Relaxed structures from a DFT study of these cases:
- a Si dangling bond (backed by three Si, a centre of the Pb family) with added F near the interface of SiO2 on Si0.75Ge0.25(110) strained to Si
- a Si dangling bond (backed by three Si, a centre of the Pb family) near the interface of SiO2 on Si0.75Ge0.25(110) strained to Si

They can include metastable forms and reference structures, such as a clean host or a free molecule. Learned potentials proposed many of the starting structures, and made any amorphous part.

A periodic cell (FGe24H6O73Si128, net moment 1 μB), relaxed in r2SCAN:
232
Lattice="10.8886 0 0 0 11.5491 0 -0.1192 0.8476 31.2664" pbc="T T T"
Si 1.526 4.104 0.534
Si 1.515 0.32 0.597
Si 7.952 2.163 0.612
Si 7.978 6.076 0.62
Si 1.484 7.901 0.594
Si 2.884 6.039 0.658
Si 2.752 9.882 0.665
Si 6.649 0.219 0.829
Si 2.911 2.207 0.758
Si 6.695 4.132 0.816
Si 6.726 8.036 0.832
Si 8.087 9.936 0.792
Si 9.535 2.204 2.416
Si 0.043 4.128 2.439
Si 9.516 6.029 2.442
Si 0.029 0.301 2.482
Ge 0.037 7.955 2.491
Si 9.562 9.924 2.598
Si 4.043 6.047 2.693
Si 4.004 9.91 2.661
Si 5.364 0.252 2.758
Si 4.056 2.18 2.773
Ge 5.415 4.12 2.79
Ge 5.408 7.997 2.782
Si 8.214 2.194 4.417
Si 1.253 0.274 4.524
Si 1.303 4.163 4.474
Si 8.216 6.041 4.471
Si 1.308 7.948 4.537
Si 6.827 0.311 4.573
Ge 2.628 2.201 4.636
Si 6.899 4.109 4.613
Si 2.683 6.051 4.585
Ge 2.661 9.906 4.606
Ge 8.203 9.908 4.581
Si 6.846 7.948 4.655
Si 4.154 6 6.443
Si 10.828 7.978 6.431
Si 10.859 0.246 6.492
Si 5.519 0.289 6.514
Ge 9.471 2.17 6.468
Ge -0.011 4.148 6.479
Si 5.531 4.111 6.512
Si 9.493 6.076 6.456
Si 5.447 7.971 6.546
Si 4.155 9.941 6.492
Ge 4.092 2.208 6.582
Si 9.511 9.898 6.573
Si 1.835 7.991 7.725
Ge 2.812 5.965 8.401
Ge 8.121 6.069 8.426
Si 2.835 9.949 8.42
Ge 1.341 0.261 8.459
Si 6.792 0.268 8.487
Si 2.697 2.218 8.525
Si 8.131 2.191 8.468
Si 1.331 4.109 8.473
Si 6.777 4.101 8.492
Si 6.738 8.006 8.517
Si 8.14 9.891 8.498
F 0.979 8.004 9.674
Si 9.491 2.187 10.394
Si -0.01 4.091 10.419
Si 4.048 6.094 10.43
Si -0.033 11.812 10.445
Ge 5.389 11.806 10.45
Si 3.996 2.198 10.468
Ge 5.397 4.129 10.462
Ge 9.47 6.019 10.452
Si 5.415 7.986 10.475
Si 4.008 9.851 10.465
Si 9.439 9.943 10.464
Si 10.673 8.016 10.825
Si 8.121 2.19 12.329
Si 2.663 2.187 12.405
Si 1.298 4.1 12.374
Si 6.739 4.073 12.438
Ge 8.076 6.033 12.443
Ge 2.638 6.072 12.365
Si 6.706 7.988 12.45
Si 2.671 9.893 12.43
Ge 8.105 9.911 12.444
Si 1.323 11.806 12.379
Si 6.737 11.851 12.427
Si 1.26 8.018 12.623
Si 4.015 2.171 14.334
Ge 9.493 2.217 14.272
Si -0.015 4.15 14.322
Ge 4.067 6.065 14.346
Si 5.388 4.064 14.361
Si 9.493 6.053 14.358
Si 5.394 8.032 14.411
Si 4.002 9.919 14.401
Si 9.454 9.871 14.422
Ge -0.008 11.782 14.371
Si 5.384 11.833 14.351
Si 10.811 7.975 14.521
Si 1.423 4.101 16.189
Ge 8.041 6.045 16.244
Si 2.74 2.167 16.293
Ge 8.177 2.196 16.294
Si 6.7 4.085 16.304
Si 2.704 6.031 16.293
Si 8.044 9.915 16.298
Si 6.724 11.835 16.282
Si 6.664 8.019 16.403
Si 2.686 9.924 16.402
Si 1.321 11.845 16.364
Ge 1.288 7.968 16.482
Si 0.159 4.198 18.11
Si 9.482 5.94 18.103
Si 4.072 2.177 18.248
Si 9.64 2.323 18.209
Si 4.01 5.994 18.233
Si 9.381 9.965 18.204
Si 5.427 11.807 18.241
Si 5.404 4.103 18.279
Si 10.63 7.971 18.337
Si -0.063 11.805 18.292
Si 5.27 7.948 18.38
Si 3.987 9.977 18.397
H 3.145 2.158 19.42
O 8.589 2.744 19.409
O 8.559 5.498 19.402
O 1.018 4.347 19.527
O 6.349 4.095 19.639
O 3.056 6.024 19.575
O 8.493 10.1 19.59
O 6.416 11.752 19.56
O 0.83 11.571 19.657
O 6.096 7.689 19.805
O 3.108 10.266 19.773
Si 7.929 4.116 19.973
Si 1.89 5.352 20.462
Si 7.402 10.873 20.489
Si 0.254 7.931 20.612
Si 1.765 10.648 20.609
O 0.986 6.546 21.071
O 1.079 9.256 21.057
H 9.837 7.986 21.292
Si 6.096 8.202 21.335
O 6.617 9.735 21.33
O 8.252 4.11 21.53
O 8.084 11.902 21.529
O 2.525 4.522 21.681
O 4.613 8.219 22.001
O 1.987 11.482 21.962
O 6.981 7.223 22.297
O 3.134 2.118 22.601
O 4.98 4.006 22.596
Si 3.384 3.708 22.751
Si 7.716 0.848 23.024
O 6.622 2.026 23.024
Si 8.737 4.604 22.97
O 9.185 6.168 23.016
Si 2.116 0.997 23.169
O 9.996 3.736 23.457
Si 8.099 7.284 23.486
O 0.74 1.708 23.639
Si 6.104 3.427 23.626
Si 4.442 8.345 23.61
O 8.417 8.878 23.658
O 9.06 1.291 23.775
O 7.036 11.182 23.809
O 7.394 4.378 23.867
O 3.195 9.279 23.988
Si 10.24 2.304 24.181
O 4.138 6.865 24.216
O 5.817 8.944 24.24
O 2.953 4.077 24.278
Si 7.231 9.72 24.419
O 2.713 11.789 24.474
O 0.788 10.111 24.833
H 0.352 9.258 24.872
O 7.82 6.862 25.047
Si 2.39 10.28 24.978
O 5.353 3.274 25.062
Si 3.909 3.812 25.57
Si 3.623 6.701 25.748
O 10.153 2.546 25.787
O 2.016 6.94 25.827
O 7.593 9.915 25.983
O 10.3 7.166 26.084
O 9.089 4.894 26.317
O 4.026 5.244 26.326
Si 8.822 6.488 26.269
O 3.262 2.696 26.521
O 2.867 10.035 26.51
H 6.693 12.26 26.493
O 4.371 7.858 26.578
Si 9.476 3.453 26.945
Si 0.813 7.043 26.898
Si 6.775 10.893 27.004
O 5.308 10.287 27.195
Si 4.072 9.283 27.286
O 8.135 2.81 27.598
O 8.169 7.053 27.629
O 1.369 1.335 27.781
O 1.024 8.34 27.822
Si 2.648 2.3 27.947
O 0.868 5.789 27.89
O 10.478 3.606 28.211
O 7.483 10.879 28.457
O 9.865 12.043 28.541
O 2.178 3.655 28.71
O 9.699 9.44 28.685
O 3.734 1.5 28.845
Si 0.793 4.486 28.821
O 3.855 8.888 28.844
O 7.389 4.964 28.9
Si 0.54 12.142 28.948
O 5.933 2.852 29.045
Si 7.457 3.365 28.964
Si 7.444 6.563 28.98
Si 0.38 9.198 29.011
O 5.941 7.168 29.058
O 1.124 10.636 29.1
Si 8.946 10.818 29.088
Si 4.782 7.994 29.837
Si 4.812 2.078 29.903
O 8.314 2.917 30.279
O 8.333 6.985 30.281
O 0.666 1.343 30.38
O 0.553 4.881 30.37
O 0.529 8.496 30.454
O 3.812 6.969 30.636
O 8.89 10.898 30.696
O 5.538 0.917 30.761
H 3.582 10.758 30.796
O 4.02 3.067 30.909
O 5.525 9.007 30.853
H 5.607 5.026 30.962

A periodic cell (FGe24H6O73Si128, charge -1), relaxed in r2SCAN:
232
Lattice="10.8886 0 0 0 11.5491 0 -0.1192 0.8476 31.2664" pbc="T T T"
Si 1.486 4.105 0.539
Si 1.463 0.329 0.589
Si 7.907 2.168 0.62
Si 7.943 6.075 0.622
Si 1.434 7.906 0.624
Si 2.701 9.889 0.646
Si 2.836 6.047 0.663
Si 6.613 0.219 0.839
Si 2.871 2.206 0.755
Si 6.65 4.138 0.822
Si 6.696 8.038 0.828
Si 8.058 9.94 0.791
Si 9.468 2.21 2.436
Si -0.002 4.124 2.445
Si 10.866 0.311 2.474
Si 9.468 6.023 2.45
Ge 10.876 7.95 2.54
Si 3.967 9.909 2.623
Si 9.517 9.929 2.607
Si 3.997 6.059 2.693
Si 5.323 0.253 2.763
Si 4.012 2.18 2.769
Ge 5.358 4.127 2.786
Ge 5.372 7.999 2.773
Si 8.119 2.208 4.437
Si 1.207 0.281 4.507
Si 1.266 4.16 4.479
Si 8.158 6.035 4.47
Ge 2.605 9.902 4.543
Si 6.756 0.295 4.604
Ge 2.595 2.201 4.636
Si 6.807 4.132 4.631
Si 2.648 6.048 4.591
Si 1.266 7.938 4.577
Ge 8.152 9.908 4.583
Si 6.796 7.949 4.656
Si 10.774 0.275 6.442
Ge 9.415 2.202 6.45
Si 9.442 6.062 6.443
Si 4.063 9.9 6.439
Ge 10.856 4.153 6.486
Si 4.068 6.043 6.493
Si 10.781 7.956 6.482
Si 5.441 0.258 6.555
Ge 4.063 2.21 6.583
Si 5.461 4.145 6.556
Si 5.415 7.973 6.561
Si 9.472 9.894 6.563
Si 2.498 9.878 8.167
Ge 1.256 0.325 8.383
Ge 8.117 6.063 8.437
Si 1.239 7.939 8.391
Si 6.778 0.26 8.494
Si 2.698 2.216 8.525
Si 8.118 2.183 8.472
Si 1.337 4.109 8.477
Si 6.768 4.098 8.502
Ge 2.713 6.059 8.464
Si 6.732 8.005 8.525
Si 8.138 9.895 8.504
F 3.321 9.865 9.556
Si 9.51 2.193 10.399
Si 0.003 4.093 10.411
Si 4.085 6.097 10.422
Ge 9.554 6.067 10.421
Si 0.032 8.027 10.423
Si 9.527 9.903 10.417
Si -0.016 11.815 10.425
Ge 5.468 0.309 10.488
Si 4.019 2.191 10.47
Ge 5.413 4.125 10.471
Si 5.495 7.928 10.507
Si 4.825 9.857 11.575
Si 2.7 2.18 12.407
Si 8.201 2.222 12.36
Si 1.345 4.1 12.36
Si 6.823 4.106 12.417
Ge 2.704 6.065 12.363
Ge 8.183 6.064 12.444
Si 1.335 8.022 12.409
Ge 8.196 9.914 12.401
Si 1.382 11.787 12.353
Si 6.845 11.874 12.434
Si 6.775 8.009 12.462
Si 2.728 9.886 12.568
Si 4.093 2.162 14.316
Ge 9.581 2.241 14.284
Si 5.456 4.069 14.332
Si 0.077 4.154 14.339
Ge 4.141 6.072 14.348
Ge 0.055 11.785 14.349
Si 5.45 11.808 14.33
Si 9.589 6.04 14.353
Si 0.004 7.971 14.365
Si 5.449 8.05 14.414
Si 9.531 9.866 14.381
Si 4.036 9.923 14.519
Si 1.515 4.092 16.187
Ge 8.105 6.044 16.219
Si 2.817 2.155 16.28
Ge 8.236 2.187 16.29
Si 6.768 4.081 16.274
Si 2.767 6.037 16.281
Si 8.111 9.907 16.268
Si 6.781 11.827 16.269
Ge 1.335 7.968 16.384
Si 6.723 8.011 16.403
Si 1.38 11.845 16.353
Si 2.723 9.92 16.498
Si 0.219 4.186 18.084
Si 9.542 5.928 18.075
Si 4.147 2.172 18.231
Si 9.697 2.318 18.204
Si 5.47 4.103 18.242
Si 4.071 5.993 18.216
Si 9.438 9.965 18.182
Si 5.484 11.789 18.231
Si 10.684 7.962 18.261
Si -0.002 11.806 18.276
Si 5.326 7.948 18.379
Si 4.023 9.975 18.457
H 3.223 2.165 19.408
O 8.668 2.744 19.429
O 8.643 5.496 19.4
O 1.065 4.336 19.514
O 6.416 4.101 19.606
O 3.132 5.989 19.576
O 8.554 10.095 19.581
O 0.915 11.571 19.631
O 6.468 11.741 19.56
O 6.142 7.667 19.814
O 3.21 10.284 19.879
Si 7.99 4.12 19.956
Si 1.937 5.344 20.437
Si 0.303 7.923 20.537
Si 7.455 10.858 20.477
Si 1.808 10.647 20.617
O 1.042 6.552 21.032
O 1.101 9.252 21.024
H 9.874 7.956 21.204
Si 6.13 8.195 21.331
O 6.673 9.72 21.329
O 8.264 4.126 21.528
O 8.119 11.886 21.536
O 2.532 4.516 21.683
O 4.644 8.223 21.999
O 1.952 11.47 21.995
O 6.994 7.216 22.315
O 3.132 2.105 22.613
O 4.984 3.989 22.596
Si 3.387 3.697 22.746
Si 7.729 0.836 23.02
O 6.634 2.017 23.029
Si 8.742 4.605 22.969
O 9.2 6.166 23.043
Si 2.109 0.992 23.184
O 9.993 3.73 23.47
Si 8.109 7.28 23.5
Si 6.11 3.417 23.624
Si 4.454 8.343 23.602
O 0.743 1.714 23.674
O 8.43 8.872 23.683
O 9.063 1.28 23.789
O 7.04 11.175 23.809
O 7.397 4.372 23.867
O 3.207 9.282 23.976
Si 10.235 2.302 24.195
O 4.128 6.869 24.214
O 2.956 4.072 24.274
O 5.822 8.937 24.253
Si 7.234 9.716 24.425
O 2.707 11.784 24.494
H 0.378 9.217 24.723
O 0.787 10.08 24.816
Si 2.386 10.267 24.967
O 5.356 3.273 25.064
O 7.809 6.855 25.058
Si 3.908 3.808 25.566
Si 3.614 6.703 25.745
O 10.133 2.543 25.802
O 2.009 6.962 25.841
O 7.581 9.922 25.992
O 10.285 7.159 26.099
O 9.069 4.889 26.337
O 4.012 5.243 26.321
Si 8.806 6.483 26.282
O 3.258 2.695 26.522
O 2.843 10.011 26.505
H 6.66 12.264 26.479
O 4.373 7.852 26.579
Si 0.799 7.038 26.909
Si 9.452 3.445 26.958
Si 6.749 10.901 26.999
O 5.284 10.29 27.189
Si 4.056 9.275 27.281
O 8.108 2.803 27.608
O 8.143 7.05 27.637
O 1.354 1.319 27.766
Si 2.631 2.287 27.94
O 0.864 5.757 27.866
O 0.991 8.309 27.872
O 10.452 3.592 28.225
O 7.449 10.899 28.456
O 9.84 12.043 28.524
O 2.155 3.634 28.711
O 9.657 9.442 28.685
O 3.713 1.484 28.841
Si 0.775 4.472 28.82
O 3.83 8.884 28.838
O 7.348 4.959 28.893
Si 0.514 12.137 28.935
Si 7.425 3.36 28.971
Si 7.412 6.556 28.984
Si 0.331 9.193 29.035
O 5.902 2.841 29.05
O 5.908 7.161 29.066
O 1.085 10.627 29.099
Si 8.913 10.828 29.084
Si 4.749 7.993 29.842
Si 4.779 2.068 29.907
O 8.279 2.923 30.288
O 8.304 6.973 30.283
O 0.635 1.349 30.36
O 0.532 4.888 30.361
O 0.448 8.521 30.496
O 3.768 6.979 30.641
O 8.859 10.916 30.691
O 5.5 0.91 30.77
O 5.494 9.012 30.848
H 3.499 10.754 30.752
O 3.978 3.061 30.901
H 5.571 5.033 30.959

A periodic cell (FGe24H6O73Si128, charge -1), relaxed in r2SCAN:
232
Lattice="10.8886 0 0 0 11.5491 0 -0.1192 0.8476 31.2664" pbc="T T T"
Si 1.527 4.108 0.549
Si 1.517 0.318 0.608
Si 7.952 2.168 0.619
Si 7.975 6.076 0.629
Si 1.476 7.901 0.591
Si 2.883 6.044 0.668
Si 2.754 9.879 0.665
Si 6.649 0.223 0.834
Si 2.908 2.208 0.771
Si 6.691 4.135 0.824
Si 6.723 8.037 0.843
Si 8.086 9.937 0.803
Si 9.54 2.207 2.418
Si 0.042 4.134 2.447
Si 9.517 6.037 2.443
Si 0.026 0.3 2.486
Ge 0.045 7.957 2.49
Si 9.566 9.919 2.6
Si 4.036 6.047 2.705
Si 4.005 9.913 2.659
Si 5.365 0.254 2.762
Si 4.055 2.18 2.783
Ge 5.411 4.121 2.799
Ge 5.406 7.997 2.793
Si 8.219 2.193 4.416
Si 1.252 0.278 4.525
Si 1.311 4.174 4.476
Si 8.216 6.042 4.473
Si 6.83 0.315 4.576
Ge 2.626 2.207 4.645
Si 6.906 4.106 4.615
Si 2.683 6.063 4.603
Si 1.306 7.954 4.565
Ge 2.661 9.912 4.605
Ge 8.204 9.91 4.585
Si 6.848 7.949 4.669
Si 10.857 0.241 6.496
Si 5.517 0.277 6.512
Ge 9.478 2.171 6.469
Si 5.535 4.111 6.51
Ge -0.009 4.154 6.484
Si 4.143 5.996 6.465
Si 9.495 6.086 6.457
Si 5.433 7.967 6.548
Si 10.831 7.978 6.459
Si 4.136 9.93 6.508
Ge 4.101 2.204 6.586
Si 9.511 9.888 6.577
Si 2.057 7.986 7.383
Ge 2.781 5.989 8.417
Ge 8.118 6.066 8.425
Si 2.801 9.913 8.429
Ge 1.347 0.251 8.461
Si 6.792 0.269 8.484
Si 2.692 2.216 8.52
Si 8.131 2.189 8.469
Si 1.339 4.113 8.48
Si 6.778 4.098 8.492
Si 6.737 8.006 8.511
Si 8.138 9.892 8.5
F 1.006 8.02 9.704
Si 9.491 2.184 10.395
Si -0.013 4.088 10.415
Ge 9.482 6.027 10.445
Si 4.037 6.09 10.426
Si -0.038 11.809 10.441
Ge 5.383 11.797 10.445
Si 3.995 2.192 10.462
Ge 5.39 4.128 10.457
Si 5.407 7.983 10.47
Si 3.995 9.848 10.457
Si 9.442 9.935 10.463
Si 10.708 8.017 10.804
Si 8.117 2.187 12.327
Si 2.66 2.183 12.4
Si 1.298 4.099 12.369
Si 6.74 4.074 12.43
Ge 8.081 6.035 12.431
Ge 2.637 6.073 12.367
Si 6.703 7.986 12.443
Si 2.67 9.886 12.431
Ge 8.104 9.906 12.438
Si 1.322 11.801 12.374
Si 6.736 11.847 12.422
Si 1.255 8.015 12.635
Si 4.015 2.17 14.328
Ge 9.493 2.214 14.267
Si -0.016 4.148 14.318
Ge 4.066 6.064 14.347
Si 5.384 11.831 14.347
Si 5.389 4.064 14.355
Si 9.489 6.051 14.355
Si 5.394 8.03 14.407
Si 4 9.918 14.399
Si 9.45 9.869 14.419
Ge -0.009 11.778 14.366
Si 10.807 7.972 14.527
Si 1.422 4.101 16.186
Ge 8.039 6.044 16.243
Si 2.74 2.167 16.288
Ge 8.177 2.195 16.29
Si 6.699 4.083 16.3
Si 2.705 6.03 16.295
Si 8.042 9.915 16.297
Si 6.722 11.835 16.281
Si 6.663 8.018 16.401
Si 2.686 9.924 16.401
Si 1.321 11.844 16.36
Ge 1.287 7.968 16.484
Si 0.158 4.198 18.106
Si 9.48 5.938 18.1
Si 4.071 2.178 18.244
Si 9.639 2.323 18.204
Si 4.009 5.993 18.232
Si 9.38 9.967 18.2
Si 5.426 11.807 18.239
Si 5.405 4.102 18.274
Si 10.627 7.971 18.336
Si -0.062 11.806 18.286
Si 5.268 7.949 18.376
Si 3.985 9.977 18.395
H 3.147 2.159 19.419
O 8.594 2.741 19.414
O 8.564 5.497 19.408
O 1.016 4.35 19.528
O 6.35 4.093 19.637
O 3.062 6.021 19.583
O 8.495 10.102 19.592
O 6.412 11.752 19.564
O 0.828 11.573 19.657
O 6.092 7.69 19.806
O 3.109 10.267 19.778
Si 7.93 4.114 19.97
Si 1.888 5.354 20.46
Si 7.401 10.874 20.487
Si 0.25 7.933 20.608
Si 1.762 10.648 20.605
O 0.986 6.55 21.071
O 1.075 9.258 21.057
H 9.839 7.987 21.301
Si 6.093 8.204 21.333
O 6.619 9.735 21.333
O 8.244 4.107 21.531
O 8.083 11.901 21.53
O 2.515 4.525 21.685
O 4.612 8.226 22.005
O 1.979 11.482 21.963
O 6.975 7.224 22.3
O 3.125 2.119 22.6
O 4.973 4.005 22.594
Si 3.377 3.709 22.751
Si 7.712 0.847 23.023
O 6.616 2.024 23.022
Si 8.73 4.603 22.968
O 9.178 6.166 23.017
Si 2.109 0.997 23.167
O 9.989 3.735 23.458
Si 8.094 7.284 23.487
O 0.732 1.707 23.642
Si 6.098 3.425 23.623
Si 4.44 8.347 23.612
O 8.414 8.877 23.658
O 9.052 1.292 23.779
O 7.031 11.181 23.808
O 7.387 4.376 23.867
O 3.195 9.283 23.992
Si 10.233 2.305 24.185
O 4.133 6.867 24.214
O 5.815 8.944 24.246
O 2.95 4.077 24.279
Si 7.229 9.72 24.42
O 2.71 11.792 24.471
O 0.789 10.116 24.836
H 0.347 9.27 24.924
O 7.814 6.862 25.047
Si 2.391 10.285 24.983
O 5.348 3.27 25.059
Si 3.905 3.809 25.571
Si 3.616 6.698 25.746
O 10.147 2.55 25.79
O 2.008 6.925 25.822
O 7.6 9.917 25.98
O 10.294 7.164 26.077
O 9.082 4.894 26.315
O 4.028 5.243 26.322
Si 8.815 6.489 26.272
O 3.259 2.694 26.519
O 2.874 10.045 26.512
H 6.692 12.256 26.492
O 4.359 7.858 26.575
Si 0.806 7.045 26.896
Si 9.471 3.456 26.951
Si 6.78 10.891 27.006
O 5.316 10.277 27.189
Si 4.072 9.283 27.29
O 8.132 2.812 27.602
O 8.165 7.058 27.63
O 1.363 1.347 27.782
O 1.021 8.36 27.79
O 0.856 5.806 27.904
Si 2.645 2.308 27.951
O 10.477 3.616 28.21
O 7.488 10.879 28.456
O 9.865 12.048 28.546
O 2.178 3.672 28.697
O 9.705 9.445 28.681
O 3.732 1.508 28.845
Si 0.791 4.495 28.83
O 3.855 8.89 28.845
O 7.383 4.968 28.884
O 5.925 2.858 29.042
Si 7.451 3.369 28.969
Si 7.439 6.566 28.985
Si 0.387 9.204 29
Si 0.541 12.149 28.953
O 5.935 7.171 29.052
O 1.128 10.642 29.084
Si 8.949 10.819 29.096
Si 4.78 7.996 29.846
Si 4.808 2.084 29.91
O 8.31 2.926 30.279
O 8.327 6.985 30.282
O 0.672 1.346 30.382
O 0.554 4.88 30.378
O 0.555 8.484 30.426
O 3.808 6.972 30.636
O 8.887 10.896 30.699
O 5.539 0.924 30.759
H 3.573 10.761 30.787
O 4.01 3.073 30.908
O 5.53 9.009 30.852
H 5.61 5.024 30.961

A periodic cell (FGe24H6O73Si128, charge +1), relaxed in HSE06:
232
Lattice="10.8886 0 0 0 11.5491 0 -0.1192 0.8476 31.2664" pbc="T T T"
Si 1.532 4.098 0.531
Si 1.524 0.32 0.612
Si 7.958 2.167 0.624
Si 7.984 6.078 0.621
Si 1.496 7.902 0.615
Si 2.888 6.036 0.651
Si 2.757 9.883 0.679
Si 6.652 0.227 0.841
Si 2.921 2.206 0.766
Si 6.706 4.135 0.827
Si 6.73 8.034 0.833
Si 8.082 9.94 0.792
Si 9.533 2.206 2.431
Si 0.045 4.125 2.436
Si 9.518 6.023 2.449
Si 0.031 0.304 2.489
Ge 0.032 7.955 2.512
Si 9.563 9.932 2.599
Si 4.054 6.045 2.683
Si 4.018 9.912 2.663
Si 5.373 0.254 2.771
Si 4.069 2.182 2.779
Ge 5.428 4.122 2.801
Ge 5.414 7.995 2.786
Si 8.207 2.195 4.428
Si 1.251 0.275 4.526
Si 1.301 4.16 4.47
Si 8.228 6.042 4.478
Si 1.336 7.947 4.526
Si 6.828 0.307 4.586
Ge 2.631 2.201 4.633
Si 6.9 4.117 4.633
Si 2.692 6.039 4.566
Ge 2.67 9.916 4.598
Ge 8.211 9.907 4.586
Si 6.858 7.944 4.652
Si 4.161 6.013 6.421
Si 10.859 7.983 6.426
Si 5.515 0.293 6.524
Si 10.863 0.251 6.49
Ge 9.467 2.169 6.47
Ge -0.007 4.142 6.474
Si 5.523 4.117 6.524
Si 9.513 6.076 6.456
Si 5.468 7.973 6.541
Si 4.171 9.935 6.475
Ge 4.084 2.21 6.585
Si 9.526 9.902 6.578
Si 1.661 7.993 8.022
Ge 2.823 5.972 8.386
Ge 8.122 6.075 8.414
Si 2.855 9.949 8.405
Ge 1.339 0.259 8.456
Si 6.791 0.268 8.49
Si 2.7 2.22 8.532
Si 8.13 2.191 8.466
Si 1.326 4.109 8.466
Si 6.776 4.104 8.493
Si 6.738 8.009 8.519
Si 8.14 9.892 8.493
F 0.847 8.035 9.582
Si 9.486 2.187 10.39
Si -0.007 4.087 10.421
Si 4.059 6.101 10.427
Si -0.032 11.815 10.447
Ge 5.386 11.81 10.447
Si 3.993 2.202 10.472
Ge 5.399 4.129 10.461
Ge 9.443 5.995 10.459
Si 5.424 7.988 10.477
Si 4.015 9.845 10.463
Si 9.408 9.971 10.474
Si 10.573 8.021 10.897
Si 8.118 2.191 12.323
Si 2.661 2.187 12.404
Si 1.296 4.096 12.373
Si 6.729 4.066 12.442
Ge 2.638 6.067 12.354
Si 2.672 9.902 12.419
Si 1.321 11.81 12.377
Si 6.722 11.86 12.429
Ge 8.06 6.029 12.458
Si 6.7 7.99 12.457
Ge 8.088 9.92 12.461
Si 1.271 8.023 12.6
Si 4.007 2.171 14.331
Ge 9.491 2.218 14.263
Si -0.015 4.151 14.318
Ge 4.064 6.068 14.341
Si 5.374 11.835 14.35
Si 5.378 4.061 14.357
Si 9.498 6.054 14.352
Si 5.388 8.036 14.413
Si 3.996 9.921 14.395
Si 9.455 9.871 14.422
Ge -0.009 11.783 14.366
Si 10.813 7.977 14.501
Si 1.425 4.1 16.18
Ge 8.037 6.05 16.229
Si 2.738 2.167 16.286
Ge 8.174 2.196 16.284
Si 6.702 4.085 16.286
Si 2.7 6.032 16.286
Si 8.039 9.915 16.291
Si 6.722 11.834 16.271
Si 6.659 8.022 16.403
Si 2.68 9.925 16.39
Si 1.323 11.847 16.356
Ge 1.283 7.969 16.47
Si 0.161 4.201 18.101
Si 9.482 5.938 18.085
Si 4.079 2.177 18.231
Si 9.645 2.327 18.195
Si 4.014 5.986 18.222
Si 9.379 9.972 18.196
Si 5.425 11.803 18.229
Si 5.41 4.099 18.258
Si 10.618 7.973 18.322
Si -0.063 11.809 18.279
Si 5.259 7.948 18.381
Si 3.981 9.979 18.385
H 3.151 2.165 19.399
O 8.596 2.746 19.39
O 8.554 5.492 19.371
O 1.019 4.348 19.51
O 6.41 11.74 19.541
O 6.356 4.086 19.609
O 3.066 5.994 19.559
O 8.497 10.12 19.577
O 0.831 11.579 19.635
O 3.101 10.281 19.75
O 6.079 7.695 19.801
Si 7.932 4.114 19.954
Si 1.894 5.344 20.452
Si 7.399 10.877 20.481
Si 0.261 7.931 20.596
Si 1.76 10.656 20.592
O 1.002 6.552 21.039
O 1.079 9.26 21.019
H 9.848 7.979 21.28
Si 6.099 8.202 21.334
O 6.623 9.731 21.31
O 8.256 4.114 21.506
O 8.066 11.911 21.519
O 2.512 4.519 21.676
O 1.966 11.481 21.949
O 4.622 8.221 22.005
O 6.989 7.229 22.289
O 3.099 2.114 22.586
O 4.96 3.983 22.584
Si 3.366 3.697 22.746
Si 7.704 0.841 23.02
O 6.614 2.02 23.03
Si 8.721 4.601 22.953
O 9.177 6.161 23.004
Si 2.091 0.992 23.16
O 9.966 3.721 23.451
Si 8.101 7.28 23.484
O 0.715 1.699 23.631
Si 6.088 3.421 23.615
Si 4.451 8.347 23.611
O 8.423 8.87 23.656
O 9.045 1.275 23.775
O 7.369 4.385 23.834
O 7.027 11.167 23.791
O 3.219 9.296 23.985
Si 10.219 2.295 24.175
O 4.123 6.876 24.218
O 5.833 8.925 24.24
O 2.946 4.066 24.273
Si 7.237 9.714 24.412
O 2.693 11.79 24.463
H 0.386 9.223 24.842
O 0.803 10.084 24.836
O 7.841 6.857 25.046
Si 2.399 10.28 24.974
O 5.347 3.278 25.054
Si 3.904 3.813 25.562
Si 3.62 6.706 25.75
O 10.137 2.542 25.781
O 2.018 6.953 25.85
O 7.601 9.925 25.97
O 10.308 7.155 26.115
O 9.084 4.89 26.325
O 4.019 5.245 26.313
Si 8.828 6.482 26.275
H 6.691 0.717 26.481
O 3.264 2.702 26.524
O 2.887 10.038 26.504
O 4.377 7.854 26.583
Si 9.481 3.452 26.944
Si 0.82 7.044 26.924
Si 6.785 10.899 26.99
O 5.326 10.283 27.194
Si 4.088 9.284 27.279
O 8.151 2.815 27.623
O 8.165 7.041 27.634
O 1.394 1.323 27.808
O 0.892 5.792 27.913
O 1.023 8.332 27.862
Si 2.665 2.301 27.951
O 10.496 3.609 28.198
O 7.503 10.892 28.438
O 9.887 12.041 28.561
O 2.189 3.649 28.719
O 9.704 9.443 28.714
O 3.761 1.515 28.847
Si 0.808 4.48 28.82
O 3.878 8.893 28.841
O 7.4 4.964 28.937
Si 7.479 3.368 28.986
Si 7.452 6.56 28.989
Si 0.38 9.198 29.041
Si 0.559 12.134 28.967
O 5.96 2.854 29.084
O 5.951 7.16 29.079
O 1.132 10.629 29.135
Si 8.952 10.825 29.089
Si 4.788 7.995 29.836
Si 4.824 2.084 29.915
O 8.334 2.926 30.305
O 8.338 6.987 30.292
O 0.68 1.333 30.402
O 0.566 4.864 30.375
O 0.518 8.513 30.496
O 3.81 6.979 30.636
O 8.868 10.908 30.696
O 5.533 0.924 30.788
H 3.59 10.755 30.815
O 4.026 3.066 30.923
O 5.524 8.996 30.868
H 5.604 5.03 30.987
